Relaxed structures from a DFT study of Al(CH3)2 adsorbed on Ni(111)

They can include metastable forms and reference structures, such as a clean host or a free molecule. Learned potentials proposed many of the starting structures, and made any amorphous part.

A slab (AlC2H6Ni64, net moment 38.5 μB), relaxed in rev-vdW-DF2 with the first 32 atoms held:
73
Lattice="9.8909 0 0 -4.9455 8.5658 0 0 0 22.5" pbc="T T F"
Ni 0 0 6
Ni 2.473 0 6
Ni 4.946 0 6
Ni 7.418 0 6
Ni -1.236 2.141 6
Ni 1.236 2.141 6
Ni 3.709 2.141 6
Ni 6.182 2.141 6
Ni -2.473 4.283 6
Ni 0 4.283 6
Ni 2.473 4.283 6
Ni 4.946 4.283 6
Ni -3.709 6.424 6
Ni -1.236 6.424 6
Ni 1.236 6.424 6
Ni 3.709 6.424 6
Ni 0 1.428 8.019
Ni 2.473 1.428 8.019
Ni 4.946 1.428 8.019
Ni 7.418 1.428 8.019
Ni -1.236 3.569 8.019
Ni 1.236 3.569 8.019
Ni 3.709 3.569 8.019
Ni 6.182 3.569 8.019
Ni -2.473 5.71 8.019
Ni 0 5.71 8.019
Ni 2.473 5.71 8.019
Ni 4.946 5.71 8.019
Ni -3.709 7.852 8.019
Ni -1.236 7.852 8.019
Ni 1.236 7.852 8.019
Ni 3.709 7.852 8.019
Ni 1.241 0.714 10.034
Ni 3.711 0.718 10.017
Ni 8.663 0.717 10.017
Ni 0 2.855 10.035
Ni 2.483 2.855 10.035
Ni -1.234 4.992 10.031
Ni 1.241 4.998 10.037
Ni 3.716 4.991 10.031
Ni 6.187 4.992 10.025
Ni -2.464 7.137 10.031
Ni 0.01 7.133 10.02
Ni 2.473 7.133 10.018
Ni 4.948 7.137 10.03
Ni 6.187 0.73 10.05
Ni 4.965 2.84 10.064
Ni 7.407 2.84 10.064
Ni -1.213 2.132 12.028
Ni 1.241 2.144 12.034
Ni 3.696 2.133 12.027
Ni -2.457 4.295 12.012
Ni 0.009 4.287 12.033
Ni 2.474 4.287 12.033
Ni 4.939 4.296 12.012
Ni -3.704 6.428 12.025
Ni -1.231 6.423 12.031
Ni 1.241 6.438 12.044
Ni 3.715 6.423 12.03
Ni -0.032 8.546 12.001
Ni 2.517 8.545 11.999
Ni -4.935 8.563 12.032
Ni -2.472 8.563 12.031
Ni 6.188 2.155 12.287
Al 6.193 0.399 13.936
H 6.172 3.666 14.155
C 6.185 2.574 14.321
H 5.286 2.376 14.934
H 7.09 2.395 14.93
H 1.262 7.098 15.672
C 1.262 8.195 15.735
H 0.375 8.508 16.309
H 2.157 8.509 16.293

A slab (AlC2H6Ni64, net moment 38.5 μB), relaxed in rev-vdW-DF2 with the first 32 atoms held:
73
Lattice="9.8909 0 0 -4.9455 8.5658 0 0 0 22.5" pbc="T T F"
Ni 0 0 6
Ni 2.473 0 6
Ni 4.946 0 6
Ni 7.418 0 6
Ni -1.236 2.141 6
Ni 1.236 2.141 6
Ni 3.709 2.141 6
Ni 6.182 2.141 6
Ni -2.473 4.283 6
Ni 0 4.283 6
Ni 2.473 4.283 6
Ni 4.946 4.283 6
Ni -3.709 6.424 6
Ni -1.236 6.424 6
Ni 1.236 6.424 6
Ni 3.709 6.424 6
Ni 0 1.428 8.019
Ni 2.473 1.428 8.019
Ni 4.946 1.428 8.019
Ni 7.418 1.428 8.019
Ni -1.236 3.569 8.019
Ni 1.236 3.569 8.019
Ni 3.709 3.569 8.019
Ni 6.182 3.569 8.019
Ni -2.473 5.71 8.019
Ni 0 5.71 8.019
Ni 2.473 5.71 8.019
Ni 4.946 5.71 8.019
Ni -3.709 7.852 8.019
Ni -1.236 7.852 8.019
Ni 1.236 7.852 8.019
Ni 3.709 7.852 8.019
Ni 6.187 0.716 10.018
Ni 8.663 0.711 10.031
Ni 0.005 2.847 10.035
Ni 4.955 2.849 10.02
Ni 2.47 2.852 10.017
Ni 7.419 2.85 10.037
Ni -1.237 4.997 10.035
Ni 1.239 4.993 10.034
Ni 3.714 4.99 10.031
Ni 6.188 4.997 10.031
Ni 0.001 7.13 10.017
Ni 2.475 7.137 10.03
Ni 4.952 7.136 10.025
Ni 1.26 0.704 10.064
Ni 3.698 0.702 10.05
Ni -2.465 7.155 10.064
Ni 9.876 0 12.012
Ni 6.172 2.131 12.044
Ni 8.652 2.139 12.033
Ni 1.237 2.157 12.027
Ni 3.71 2.179 12
Ni 0 4.278 12.034
Ni 2.475 4.284 12.031
Ni 4.95 4.279 12.031
Ni 7.419 4.274 12.033
Ni -1.217 6.41 12.028
Ni 1.244 6.417 12.032
Ni 3.709 6.418 12.025
Ni 6.18 6.405 12.012
Ni 0.04 8.538 11.999
Ni 2.477 8.562 12.03
Ni -2.482 8.554 12.288
Al 3.987 0.864 13.936
H -3.796 7.812 14.156
C -2.845 8.349 14.322
H 1.821 0.66 14.935
H -2.237 7.655 14.931
C 4.657 1.246 15.734
H 5.613 1.785 15.669
H 4.823 0.317 16.303
H 3.947 1.869 16.298

A slab (AlC2H6Ni64, net moment 38 μB), relaxed in rev-vdW-DF2 with the first 32 atoms held:
73
Lattice="9.8909 0 0 -4.9455 8.5658 0 0 0 22.5" pbc="T T F"
Ni 0 0 6
Ni 2.473 0 6
Ni 4.946 0 6
Ni 7.418 0 6
Ni -1.236 2.141 6
Ni 1.236 2.141 6
Ni 3.709 2.141 6
Ni 6.182 2.141 6
Ni -2.473 4.283 6
Ni 0 4.283 6
Ni 2.473 4.283 6
Ni 4.946 4.283 6
Ni -3.709 6.424 6
Ni -1.236 6.424 6
Ni 1.236 6.424 6
Ni 3.709 6.424 6
Ni 0 1.428 8.019
Ni 2.473 1.428 8.019
Ni 4.946 1.428 8.019
Ni 7.418 1.428 8.019
Ni -1.236 3.569 8.019
Ni 1.236 3.569 8.019
Ni 3.709 3.569 8.019
Ni 6.182 3.569 8.019
Ni -2.473 5.71 8.019
Ni 0 5.71 8.019
Ni 2.473 5.71 8.019
Ni 4.946 5.71 8.019
Ni -3.709 7.852 8.019
Ni -1.236 7.852 8.019
Ni 1.236 7.852 8.019
Ni 3.709 7.852 8.019
Ni 1.248 0.711 10.022
Ni 3.715 0.707 10.035
Ni 8.651 0.709 10.018
Ni 0.006 2.853 10.026
Ni 2.478 2.856 10.029
Ni 4.955 2.854 10.046
Ni 7.421 2.854 10.042
Ni 1.244 4.996 10.03
Ni 3.732 4.983 10.047
Ni 6.184 4.991 10.043
Ni -2.467 7.137 10.025
Ni 0.005 7.133 10.031
Ni 2.475 7.139 10.024
Ni 4.947 7.133 10.013
Ni 6.191 0.722 10.058
Ni -1.247 4.986 10.051
Ni 0.009 0.035 12.007
Ni -1.2 2.126 12.011
Ni 1.246 2.143 12.032
Ni 3.685 2.12 12.015
Ni 0.014 4.281 12.026
Ni 2.471 4.279 12.031
Ni -3.694 6.444 12.025
Ni -1.23 6.426 12.029
Ni 1.239 6.421 12.033
Ni 3.687 6.409 12.023
Ni 2.491 8.549 12.047
Ni -2.47 8.561 12.048
Ni 0.002 8.551 12.03
Ni 6.19 2.116 12.086
Ni -2.458 4.285 12.091
Ni 4.942 4.281 12.106
C 6.21 3.512 13.624
Al 4.889 7.236 13.878
H 6.241 2.465 14.029
H 5.311 3.985 14.09
H 7.1 4.034 14.059
C 4.917 7.153 15.833
H 5.419 6.236 16.178
H 3.893 7.158 16.235
H -4.433 8.017 16.248

A slab (AlC2H6Ni64, net moment 38.5 μB), relaxed in rev-vdW-DF2 with the first 32 atoms held:
73
Lattice="9.8909 0 0 -4.9455 8.5658 0 0 0 22.5" pbc="T T F"
Ni 0 0 6
Ni 2.473 0 6
Ni 4.946 0 6
Ni 7.418 0 6
Ni -1.236 2.141 6
Ni 1.236 2.141 6
Ni 3.709 2.141 6
Ni 6.182 2.141 6
Ni -2.473 4.283 6
Ni 0 4.283 6
Ni 2.473 4.283 6
Ni 4.946 4.283 6
Ni -3.709 6.424 6
Ni -1.236 6.424 6
Ni 1.236 6.424 6
Ni 3.709 6.424 6
Ni 0 1.428 8.019
Ni 2.473 1.428 8.019
Ni 4.946 1.428 8.019
Ni 7.418 1.428 8.019
Ni -1.236 3.569 8.019
Ni 1.236 3.569 8.019
Ni 3.709 3.569 8.019
Ni 6.182 3.569 8.019
Ni -2.473 5.71 8.019
Ni 0 5.71 8.019
Ni 2.473 5.71 8.019
Ni 4.946 5.71 8.019
Ni -3.709 7.852 8.019
Ni -1.236 7.852 8.019
Ni 1.236 7.852 8.019
Ni 3.709 7.852 8.019
Ni 1.246 0.708 10.02
Ni 3.71 0.709 10.037
Ni 6.187 0.706 10.035
Ni 8.652 0.711 10.017
Ni 0.005 2.848 10.031
Ni 2.479 2.856 10.031
Ni 4.945 2.856 10.035
Ni 7.421 2.851 10.034
Ni -1.234 4.995 10.03
Ni 1.242 4.995 10.025
Ni 6.183 4.988 10.017
Ni -2.468 7.14 10.019
Ni 0.008 7.135 10.031
Ni 3.717 5.014 10.064
Ni 2.496 7.128 10.063
Ni 4.934 7.126 10.05
Ni 0.001 0.038 12
Ni 7.419 0.016 12.027
Ni -1.234 2.142 12.032
Ni 1.24 2.137 12.031
Ni 3.71 2.132 12.033
Ni 6.182 2.136 12.034
Ni -2.465 4.276 12.032
Ni 0 4.276 12.025
Ni 2.47 4.263 12.012
Ni 4.965 4.268 12.028
Ni -3.669 6.396 11.999
Ni -1.232 6.42 12.03
Ni 1.222 6.424 12.012
Ni -2.482 8.555 12.044
Ni -0.003 8.563 12.033
Ni 3.699 6.413 12.287
Al 5.221 7.288 13.936
H 2.384 5.666 14.155
C 3.334 6.204 14.32
H 3.944 5.512 14.93
H 3.054 7.082 14.932
C -4.004 7.666 15.736
H -3.048 8.206 15.677
H -3.841 6.736 16.302
H -4.717 8.287 16.301

A slab (AlC2H6Ni64, net moment 38.6 μB), relaxed in rev-vdW-DF2 with the first 32 atoms held:
73
Lattice="9.8909 0 0 -4.9455 8.5658 0 0 0 22.5" pbc="T T F"
Ni 0 0 6
Ni 2.473 0 6
Ni 4.946 0 6
Ni 7.418 0 6
Ni -1.236 2.141 6
Ni 1.236 2.141 6
Ni 3.709 2.141 6
Ni 6.182 2.141 6
Ni -2.473 4.283 6
Ni 0 4.283 6
Ni 2.473 4.283 6
Ni 4.946 4.283 6
Ni -3.709 6.424 6
Ni -1.236 6.424 6
Ni 1.236 6.424 6
Ni 3.709 6.424 6
Ni 0 1.428 8.019
Ni 2.473 1.428 8.019
Ni 4.946 1.428 8.019
Ni 7.418 1.428 8.019
Ni -1.236 3.569 8.019
Ni 1.236 3.569 8.019
Ni 3.709 3.569 8.019
Ni 6.182 3.569 8.019
Ni -2.473 5.71 8.019
Ni 0 5.71 8.019
Ni 2.473 5.71 8.019
Ni 4.946 5.71 8.019
Ni -3.709 7.852 8.019
Ni -1.236 7.852 8.019
Ni 1.236 7.852 8.019
Ni 3.709 7.852 8.019
Ni 1.245 0.705 10.014
Ni 3.711 0.716 10.031
Ni 6.187 0.711 10.032
Ni 8.664 0.715 10.037
Ni 0.007 2.854 10.016
Ni 4.95 2.851 10.03
Ni 7.429 2.853 10.037
Ni -1.236 5 10.013
Ni 6.183 4.994 10.03
Ni -2.466 7.136 10.032
Ni 0.008 7.129 10.031
Ni 2.476 7.134 10.03
Ni 4.948 7.133 10.032
Ni 2.482 2.873 10.058
Ni 1.261 4.986 10.058
Ni 3.701 4.985 10.059
Ni 7.427 0.006 12.03
Ni 1.24 2.108 12.001
Ni 3.725 2.125 12.03
Ni 6.198 2.136 12.031
Ni -2.464 4.286 12.03
Ni -0.023 4.293 12
Ni 4.972 4.274 12.013
Ni -3.7 6.424 12.029
Ni -1.233 6.422 12.028
Ni 1.234 6.436 12.03
Ni 3.719 6.441 12.013
Ni -4.933 8.563 12.031
Ni -2.467 8.562 12.028
Ni 0.008 8.564 12.029
Ni -1.218 2.144 12.051
Ni 2.495 4.29 12.287
Al 0.981 3.417 13.946
H 3.797 5.046 14.146
C 2.86 4.491 14.329
H 3.165 3.619 14.936
H 2.251 5.175 14.95
H -0.62 2.439 15.673
C 0.301 3.036 15.74
H 1.037 2.472 16.335
H 0.069 3.968 16.279
